Relaxed point defects in Al2CO (R-3m)

Each is one defect in a periodic cell, named by the atoms that it adds and removes. Nearby atoms may have rearranged, and its site needn't be the most stable one. Unless it was free, the lattice is the bulk crystal's, which may come from another functional.

Mn in place of one Al atom (Al47C24MnO24, charge -3, atomic moments summing to 3 μB), loosely relaxed in r2SCAN:
96
Lattice="-9.1875 -5.3044 0 -9.1875 5.3044 0 3.0625 -3.5363 -9.7519" pbc="T T T"
Al -7.657 -6.167 -9.721
Al -3.126 -3.603 -9.721
Al -9.167 -3.53 -9.717
Al -6.15 -3.55 -9.737
Al -4.694 -0.91 -9.73
O -1.56 -2.696 -8.903
O -3.1 -0.012 -8.926
O -6.125 -5.325 -8.825
O -3.063 -5.315 -8.824
O -9.006 -5.188 -8.795
O 1.584 -2.689 -8.8
O -13.764 -2.647 -8.834
O -10.697 -2.557 -8.788
O -7.677 -2.631 -8.809
O -9.174 0.014 -8.816
O -6.16 -0.019 -8.828
O -4.769 -2.764 -8.72
Al -9.169 -5.285 -6.968
Al 1.535 -2.662 -6.951
Al -13.767 -2.645 -6.952
Al -1.532 -2.632 -6.995
Al -3.038 -0.011 -7.015
Al -6.127 -5.296 -6.943
Al -3.053 -5.287 -6.941
Al -7.66 -2.653 -6.919
Al -4.626 -2.679 -6.902
Al -10.699 -2.629 -6.936
Al -9.169 0.015 -6.925
Al -6.134 -0.01 -6.95
C -12.224 -3.549 -6.253
C -7.65 -6.191 -6.179
C -3.053 -3.521 -6.168
C -13.772 -0.859 -6.222
C -7.653 -0.885 -6.158
C -4.579 -0.881 -6.212
C -1.517 -0.875 -6.2
C -9.198 1.785 -6.191
C -6.122 1.759 -6.227
C -9.188 -3.525 -6.135
C -6.149 -3.545 -6.121
C -10.709 -0.862 -6.149
Al -10.748 -4.401 -4.876
Al -15.319 -1.794 -4.896
Al -6.119 -1.762 -4.852
Al -3.058 -1.753 -4.886
Al 0.02 -1.755 -4.891
Al -12.232 -1.743 -4.867
Al -10.697 0.91 -4.878
Al -4.601 0.887 -4.917
Al -4.6 -4.466 -4.832
Al -7.654 -4.434 -4.848
Al -9.174 -1.757 -4.848
Al -7.567 0.925 -4.804
C -13.737 -2.631 -3.895
C -9.168 -5.31 -3.572
C -6.123 -5.292 -3.603
C -10.748 -2.659 -3.564
C -1.525 -2.658 -3.59
C -7.662 -2.643 -3.555
C -4.587 -2.636 -3.572
C -12.28 -0.016 -3.558
C -9.183 0.004 -3.575
C -6.111 0.001 -3.642
C -3.044 -0.004 -3.63
C -7.646 2.652 -3.646
Al -12.377 -3.542 -2.767
Al -9.205 -3.537 -2.798
Al -6.119 -3.533 -2.804
Al -13.861 -1 -2.751
Al -16.791 -0.938 -2.793
Al -10.729 -0.88 -2.804
Al -7.627 -0.855 -2.8
Al -1.524 -0.88 -2.822
Al -4.597 -0.817 -2.802
Al -12.252 1.764 -2.804
Al -9.152 1.782 -2.815
Mn -5.843 1.925 -2.632
O -11.999 -3.602 -0.905
O -9.156 -3.538 -0.913
O -6.127 -3.523 -0.917
O -16.917 -0.859 -0.915
O -7.676 -0.941 -0.912
O -4.587 -0.95 -0.922
O -1.533 -0.895 -0.929
O -10.669 -0.846 -0.936
O -13.716 -0.623 -0.89
O -12.227 1.809 -0.918
O -9.252 1.773 -0.92
O -6.529 1.533 -0.752
Al -4.89 2.516 -0.48
Al -9.194 -5.294 -0.009
Al -7.664 -2.671 -0.006
Al -15.287 0.009 -0.007
Al -3.055 0.027 -0.016
Al -13.764 2.656 -0.004
Al -10.743 2.659 -0.008
